Relaxed crystal structures

Ba6NiCu (P-31c), relaxed in r2SCAN:
{"group": "P-31c", "cell": {"a": 7.869, "c": 15.041}, "sites": [["Ba", "12i", 0.0054, 0.3252, 0.121], ["Ni", "2b", 0, 0, 0], ["Cu", "2c", "1/3", "2/3", 0.25]]}
